Relaxed point defects in AgSnCuZnSe4 (I-4)

Each is one defect in a periodic cell, named by the atoms that it adds and removes. Nearby atoms may have rearranged, and its site needn't be the most stable one. Unless it was free, the lattice is the bulk crystal's, which may come from another functional.

One Cu vacancy (Ag16Cu15Se64Sn16Zn16, charge -1), relaxed in r2SCAN+rVV10:
127
Lattice="0 -11.6892 -11.3916 -11.6892 0 -11.3916 11.6892 0 -11.3916" pbc="T T T"
Zn -2.899 -11.652 -31.263
Se -1.298 -10.225 -30.138
Ag -2.826 -8.852 -28.573
Sn -5.842 -11.686 -28.466
Se 1.449 -10.27 -26.957
Se -1.455 -7.258 -26.958
Se -4.369 -10.248 -26.936
Cu 2.898 -11.675 -25.652
Zn -0.004 -8.766 -25.676
Cu -2.905 -5.855 -25.653
Cu -8.779 -11.687 -25.614
Cu -2.93 -11.679 -25.644
Se -1.504 -10.22 -24.354
Se 1.499 -7.315 -24.354
Se -7.352 -10.22 -24.333
Se 4.323 -10.222 -24.348
Se -4.327 -7.313 -24.35
Se -1.51 -4.378 -24.343
Ag -0.004 -11.687 -22.803
Ag 5.843 -11.684 -22.801
Sn -2.921 -8.774 -22.779
Sn 2.92 -8.759 -22.779
Ag 0.003 -5.848 -22.803
Sn -2.902 -2.908 -22.762
Sn 2.917 -2.914 -22.777
Ag -11.604 -11.587 -22.713
Sn -8.78 -8.803 -22.73
Sn 8.775 -8.725 -22.731
Se -4.394 -10.178 -21.213
Se 1.457 -10.182 -21.219
Se 7.304 -10.194 -21.216
Se -7.308 -7.332 -21.219
Se -1.466 -7.345 -21.218
Se 4.386 -7.349 -21.211
Se -4.384 -4.334 -21.219
Se 1.453 -4.338 -21.219
Se -1.457 -1.469 -21.223
Se -10.259 -10.055 -21.106
Zn -8.823 -11.655 -19.986
Zn 2.921 -11.685 -19.93
Cu -5.876 -8.773 -19.926
Cu -0.004 -8.764 -19.934
Cu 5.869 -8.756 -19.924
Zn -8.797 -5.88 -19.874
Zn -2.93 -5.844 -19.929
Zn 2.919 -5.841 -19.939
Cu -0.011 -2.899 -19.943
Se -10.395 -7.308 -18.746
Se -7.3 -10.222 -18.636
Se -1.418 -10.233 -18.643
Se 4.431 -10.228 -18.642
Se -4.436 -7.304 -18.642
Se 1.413 -7.3 -18.642
Se 7.297 -7.308 -18.638
Se -7.263 -4.39 -18.641
Se -1.413 -4.386 -18.648
Se 4.434 -4.395 -18.643
Se -4.432 -1.455 -18.64
Se 1.422 -1.462 -18.64
Ag -8.863 -8.678 -17.18
Sn -5.863 -11.664 -17.093
Sn 0.006 -11.682 -17.074
Ag -2.921 -8.762 -17.096
Ag 2.921 -8.771 -17.096
Sn 5.862 -5.867 -17.093
Sn -5.85 -5.846 -17.073
Sn -0.008 -5.848 -17.075
Ag -2.925 -2.926 -17.099
Ag 2.923 -2.93 -17.096
Sn -0.041 0 -17.118
Se -4.388 -10.266 -15.517
Se 1.454 -10.258 -15.506
Se -7.33 -7.275 -15.541
Se -1.465 -7.265 -15.508
Se 4.38 -7.26 -15.519
Se -10.234 -4.411 -15.521
Se -4.387 -4.427 -15.512
Se 1.457 -4.436 -15.514
Se 7.301 -4.429 -15.523
Se -7.312 -1.409 -15.513
Se -1.469 -1.424 -15.52
Se 4.382 -1.408 -15.523
Cu -8.774 -5.843 -14.251
Cu -2.914 -11.664 -14.217
Zn -5.854 -8.758 -14.238
Zn -0.007 -8.761 -14.194
Zn 5.843 -8.771 -14.24
Cu 2.908 -5.864 -14.218
Cu -2.923 -5.844 -14.221
Zn -5.85 -2.919 -14.238
Zn -0.009 -2.927 -14.237
Zn 5.841 -2.92 -14.239
Se -7.36 -4.375 -12.953
Se -4.336 -1.464 -12.954
Se 1.505 -1.467 -12.953
Se -1.512 -10.212 -12.905
Se -4.347 -7.31 -12.94
Se 1.506 -7.316 -12.905
Se -1.493 -4.396 -12.926
Se 4.328 -4.375 -12.948
Se 7.358 -1.469 -12.947
Se -10.205 -1.443 -12.92
Ag -5.848 -5.835 -11.405
Ag 5.849 -5.848 -11.413
Sn -2.921 -2.925 -11.388
Sn 2.901 -2.935 -11.372
Ag -5.847 -0.005 -11.404
Ag -0.087 -5.936 -11.328
Se 1.449 -4.368 -9.831
Se -4.383 -4.337 -9.825
Se -7.321 -1.493 -9.821
Se -1.461 -1.501 -9.828
Se 4.375 -1.504 -9.828
Se -1.441 -7.463 -9.721
Zn -2.882 -5.869 -8.605
Cu 0.002 -2.941 -8.55
Cu -5.852 -2.917 -8.547
Cu 5.839 -2.92 -8.539
Zn -2.927 0 -8.549
Se -1.43 -4.382 -7.252
Se 1.408 -1.456 -7.257
Se -4.439 -1.447 -7.252
Sn 0.036 -5.843 -5.73
Ag -2.924 -2.913 -5.706
Ag 2.925 -2.918 -5.708
Se -1.466 -1.401 -4.123
Zn -0.003 -2.91 -2.841

Cu in place of one Zn atom (Ag16Cu17Se64Sn16Zn15, charge -1), relaxed in r2SCAN+rVV10:
128
Lattice="0 -11.6892 -11.3916 -11.6892 0 -11.3916 11.6892 0 -11.3916" pbc="T T T"
Cu -0.002 -8.769 -31.299
Se -1.412 -10.244 -30.016
Ag 2.9 -8.797 -28.471
Ag -2.894 -8.74 -28.468
Sn 0.045 -11.668 -28.445
Sn -0.045 -5.87 -28.447
Se -4.373 -10.274 -26.913
Se 1.437 -10.238 -26.874
Se -1.43 -7.298 -26.871
Cu 2.906 -11.669 -25.652
Cu -2.904 -5.87 -25.656
Cu -2.901 -11.673 -25.606
Zn -5.826 -8.761 -25.628
Cu 0.01 -8.767 -25.63
Zn 5.823 -8.776 -25.629
Cu 2.903 -5.858 -25.606
Zn 0.004 -2.944 -25.636
Se -1.473 -10.197 -24.389
Se 1.479 -7.334 -24.385
Se -7.347 -10.224 -24.342
Se 4.33 -10.22 -24.326
Se -4.328 -7.318 -24.329
Se -1.506 -4.394 -24.342
Ag -5.831 -11.688 -22.797
Ag -0.031 -11.663 -22.82
Ag 5.84 -11.683 -22.797
Sn -8.766 -8.774 -22.775
Sn -2.898 -8.818 -22.807
Sn 8.765 -8.764 -22.775
Sn 2.9 -8.721 -22.803
Ag -5.83 -5.857 -22.798
Ag 0.032 -5.871 -22.818
Sn -2.915 -2.925 -22.784
Sn 2.924 -2.928 -22.776
Se -10.23 -10.182 -21.21
Se -4.39 -10.18 -21.21
Se 1.469 -10.18 -21.238
Se 7.312 -10.191 -21.213
Se -1.471 -7.355 -21.241
Se 4.391 -7.353 -21.211
Se -7.311 -7.345 -21.218
Se -4.381 -4.337 -21.219
Se 1.459 -4.344 -21.22
Se -1.46 -1.505 -21.218
Zn 2.918 -11.679 -19.954
Cu -0.002 -8.767 -19.959
Zn -2.921 -5.859 -19.953
Cu -5.851 -8.764 -19.933
Cu 5.849 -8.772 -19.932
Zn -8.779 -5.85 -19.922
Zn 2.93 -5.848 -19.943
Cu -0.004 -2.928 -19.936
Zn -2.909 0.001 -19.92
Zn 2.92 -0.009 -19.929
Se -1.414 -10.233 -18.653
Se 1.414 -7.304 -18.652
Se -1.421 -4.397 -18.651
Se 1.411 -1.463 -18.65
Se -7.265 -10.231 -18.643
Se 4.427 -10.234 -18.649
Se -10.276 -7.294 -18.625
Se -4.427 -7.304 -18.647
Se 7.267 -7.308 -18.641
Se -7.257 -4.391 -18.646
Se 4.428 -4.387 -18.639
Se -4.431 -1.457 -18.643
Sn 5.845 -11.684 -17.081
Ag -2.921 -8.772 -17.106
Ag 2.925 -8.766 -17.106
Sn -5.846 -5.853 -17.081
Sn 0.005 -5.845 -17.087
Sn 5.851 -5.845 -17.086
Ag -2.908 -2.915 -17.101
Ag 2.924 -2.914 -17.1
Sn 5.838 -0.005 -17.086
Se -4.391 -10.271 -15.53
Se 1.459 -10.274 -15.529
Se -7.318 -7.259 -15.519
Se -1.461 -7.26 -15.526
Se 4.388 -7.264 -15.527
Se -10.232 -4.434 -15.537
Se -4.383 -4.423 -15.53
Se 1.459 -4.424 -15.522
Se 7.308 -4.434 -15.519
Se -7.308 -1.42 -15.527
Se -1.457 -1.411 -15.533
Se 4.382 -1.415 -15.516
Zn -0.001 -8.768 -14.241
Cu -2.925 -5.841 -14.238
Cu 2.926 -5.844 -14.239
Zn -5.845 -2.922 -14.24
Zn -0.005 -2.904 -14.243
Zn 5.844 -2.926 -14.246
Cu -8.768 -0.004 -14.237
Cu 8.76 -0.002 -14.239
Se -4.342 -7.314 -12.952
Se -7.35 -4.378 -12.953
Se -4.335 -1.468 -12.955
Se -1.508 -10.225 -12.945
Se 1.508 -7.312 -12.946
Se -1.505 -4.375 -12.944
Se 4.344 -4.384 -12.943
Se -10.185 -1.473 -12.945
Se 1.508 -1.454 -12.949
Se 7.346 -1.467 -12.945
Ag -5.852 -5.85 -11.405
Ag -0.002 -5.845 -11.4
Sn -2.925 -2.919 -11.384
Sn 2.915 -2.925 -11.392
Se -1.46 -7.353 -9.821
Se -4.386 -4.342 -9.831
Se 1.46 -4.342 -9.823
Se -7.303 -1.503 -9.835
Se -1.46 -1.5 -9.831
Se 4.38 -1.508 -9.83
Zn -2.933 0 -8.551
Zn -2.92 -5.839 -8.537
Cu -5.846 -2.922 -8.543
Cu 0.002 -2.918 -8.545
Cu 5.844 -2.922 -8.544
Se -1.409 -4.386 -7.261
Se 1.421 -1.452 -7.257
Se -4.427 -1.463 -7.245
Ag -2.916 -2.935 -5.708
Ag 2.916 -2.932 -5.71
Sn -0.007 -0.003 -5.696
Se -1.461 -1.42 -4.128
Ag 0.006 -0.002 -0.008
